Relaxed structures: Fm-3m CoO(100) on Pnnm FeSe2(101)

2 cells of CoO(100) on 1 of FeSe2(101), with [01-1] along [010]; the film is strained by −0.1% and −3.6% in the plane and +1.3% along its normal. The learned potential PET-MAD placed the film on the substrate, for up to three pairs of terminations. DFT then relaxed up to 6 Å on each side of the interface, with the rest of the substrate held and the rest of the film rigid, and the same atoms of each slab alone.

The interface (44 Co, 16 Fe, 44 O and 32 Se atoms), relaxed in r2SCAN+rVV10:
136
Lattice="5.745 0 0 0 5.9593 0 0 0 60.48" pbc="T T F"
Se 2.106 2.134 7.66
Se 0.755 5.115 7.658
Fe 2.791 0.012 8.383
Fe 0.078 2.991 8.382
Se 4.98 0.79 8.758
Se 3.631 3.77 8.756
Se 2.111 0.094 10.508
Se 0.758 3.074 10.507
Fe 0.002 0.926 11.069
Fe 2.87 3.907 11.068
Se 3.629 1.742 11.681
Se 4.986 4.72 11.682
Se 0.75 0.949 13.316
Se 2.122 3.929 13.316
Fe 2.873 1.764 13.926
Fe 0 4.744 13.926
Se 4.995 2.579 14.537
Se 3.623 5.559 14.537
Se 2.122 1.788 16.175
Se 0.75 4.768 16.175
Fe 0 2.603 16.785
Fe 2.873 5.583 16.785
Se 4.995 0.439 17.396
Se 3.623 3.418 17.396
Se 0.75 2.627 19.034
Se 2.122 5.607 19.034
Fe 0 0.463 19.645
Fe 2.873 3.442 19.645
Se 3.623 1.278 20.255
Se 4.995 4.257 20.255
Se 0.75 0.487 21.893
Se 2.122 3.466 21.893
Fe 2.873 1.302 22.504
Fe 0 4.281 22.504
Se 4.995 2.117 23.114
Se 3.623 5.096 23.114
Se 2.115 1.335 24.753
Se 0.753 4.31 24.753
Fe 5.74 2.142 25.36
Fe 2.869 5.125 25.358
Se 4.974 0.001 25.939
Se 3.635 2.984 25.939
Se 0.769 2.263 27.677
Se 2.094 5.234 27.664
Fe 5.685 0.073 28.118
Fe 2.919 3.054 28.127
Se 3.603 0.94 28.803
Se 4.988 3.923 28.81
Co 2.834 0.777 31.182
Co 5.72 3.755 31.176
Co 5.689 0.79 31.298
O 1.413 2.271 31.32
Co 2.861 3.771 31.263
O 1.407 5.247 31.311
O 4.289 2.284 31.424
O 4.272 5.253 31.424
Co 1.397 2.264 33.416
Co 1.401 5.239 33.413
O 2.836 0.772 33.459
O 5.73 0.769 33.455
Co 4.272 2.263 33.464
O 2.819 3.749 33.473
O 5.717 3.755 33.466
Co 4.269 5.24 33.462
Co 2.83 0.774 35.577
Co 5.71 0.773 35.584
O 1.399 2.261 35.601
O 4.274 2.263 35.602
Co 2.829 3.754 35.584
Co 5.71 3.754 35.58
O 1.4 5.245 35.602
O 4.274 5.244 35.602
O 2.828 0.774 37.733
O 5.7 0.774 37.733
Co 1.392 2.264 37.733
Co 4.264 2.264 37.733
O 2.828 3.754 37.733
O 5.7 3.754 37.733
Co 1.392 5.244 37.733
Co 4.264 5.244 37.733
Co 2.824 0.774 39.868
Co 5.697 0.774 39.868
O 1.388 2.264 39.868
O 4.26 2.264 39.868
Co 2.824 3.754 39.868
Co 5.697 3.754 39.868
O 1.388 5.244 39.868
O 4.26 5.244 39.868
O 2.821 0.774 42.003
O 5.693 0.774 42.003
Co 1.384 2.264 42.003
Co 4.257 2.264 42.003
O 2.821 3.754 42.003
O 5.693 3.754 42.003
Co 1.384 5.244 42.003
Co 4.257 5.244 42.003
Co 2.817 0.774 44.138
Co 5.689 0.774 44.138
O 1.381 2.264 44.138
O 4.253 2.264 44.138
Co 2.817 3.754 44.138
Co 5.689 3.754 44.138
O 1.381 5.244 44.138
O 4.253 5.244 44.138
O 2.813 0.774 46.273
O 5.686 0.774 46.273
Co 1.377 2.264 46.273
Co 4.249 2.264 46.273
O 2.813 3.754 46.273
O 5.686 3.754 46.273
Co 1.377 5.244 46.273
Co 4.249 5.244 46.273
Co 2.812 0.774 48.385
Co 5.685 0.774 48.385
O 1.376 2.264 48.367
O 4.248 2.264 48.367
Co 2.812 3.754 48.385
Co 5.685 3.754 48.385
O 1.376 5.244 48.367
O 4.248 5.244 48.367
O 2.811 0.774 50.472
O 5.683 0.774 50.471
Co 1.374 2.264 50.491
Co 4.247 2.264 50.49
O 2.811 3.754 50.472
O 5.683 3.754 50.471
Co 1.374 5.244 50.491
Co 4.247 5.244 50.49
Co 2.811 0.775 52.591
Co 5.683 0.775 52.591
O 1.374 2.264 52.605
O 4.247 2.264 52.604
Co 2.811 3.754 52.591
Co 5.683 3.754 52.591
O 1.374 5.244 52.605
O 4.247 5.244 52.604

The strained slab of Fm-3m CoO(100) alone (44 Co and 44 O atoms), relaxed in r2SCAN+rVV10:
88
Lattice="5.745 0 0 0 5.9593 0 0 0 34.56" pbc="T T F"
Co 0.004 0.77 6.638
Co 2.876 0.771 6.637
O 1.424 2.26 6.62
O 4.298 2.26 6.62
Co 2.876 3.749 6.638
Co 0.004 3.75 6.638
O 1.425 5.24 6.62
O 4.296 5.24 6.62
Co 1.405 2.26 8.747
Co 4.278 2.26 8.746
Co 1.405 5.24 8.747
Co 4.278 5.24 8.747
O 2.839 0.77 8.764
O 5.712 0.77 8.764
O 2.84 3.75 8.764
O 5.712 3.75 8.764
Co 2.847 0.77 10.884
Co 5.72 0.771 10.884
O 1.412 2.26 10.887
O 4.284 2.26 10.887
Co 2.847 3.75 10.884
Co 5.72 3.75 10.884
O 1.412 5.24 10.887
O 4.284 5.24 10.887
O 2.851 0.771 13.01
O 5.724 0.771 13.01
Co 1.415 2.26 13.01
Co 4.287 2.26 13.01
O 2.851 3.75 13.01
O 5.724 3.75 13.01
Co 1.415 5.24 13.01
Co 4.287 5.24 13.01
Co 2.848 0.771 15.145
Co 5.72 0.771 15.145
O 1.411 2.26 15.145
O 4.284 2.26 15.145
Co 2.848 3.75 15.145
Co 5.72 3.75 15.145
O 1.411 5.24 15.145
O 4.284 5.24 15.145
O 2.844 0.771 17.28
O 5.716 0.771 17.28
Co 1.408 2.26 17.28
Co 4.28 2.26 17.28
O 2.844 3.75 17.28
O 5.716 3.75 17.28
Co 1.408 5.24 17.28
Co 4.28 5.24 17.28
Co 2.84 0.771 19.415
Co 5.713 0.771 19.415
O 1.404 2.26 19.415
O 4.277 2.26 19.415
Co 2.84 3.75 19.415
Co 5.713 3.75 19.415
O 1.404 5.24 19.415
O 4.277 5.24 19.415
O 2.837 0.771 21.55
O 5.709 0.771 21.55
Co 1.4 2.26 21.55
Co 4.273 2.26 21.55
O 2.837 3.75 21.55
O 5.709 3.75 21.55
Co 1.4 5.24 21.55
Co 4.273 5.24 21.55
O 1.399 2.26 23.645
O 4.272 2.261 23.644
O 1.399 5.24 23.645
O 4.272 5.24 23.644
Co 2.836 0.771 23.663
Co 5.708 0.771 23.663
Co 2.836 3.75 23.663
Co 5.708 3.75 23.663
O 2.834 0.77 25.749
O 5.706 0.77 25.749
O 2.834 3.75 25.749
O 5.706 3.75 25.749
Co 1.398 2.26 25.768
Co 4.27 2.26 25.768
Co 1.398 5.24 25.768
Co 4.27 5.24 25.768
Co 2.834 0.771 27.869
Co 5.707 0.771 27.868
O 1.398 2.261 27.882
O 4.27 2.261 27.881
Co 2.834 3.751 27.869
Co 5.707 3.751 27.868
O 1.398 5.24 27.882
O 4.27 5.24 27.881
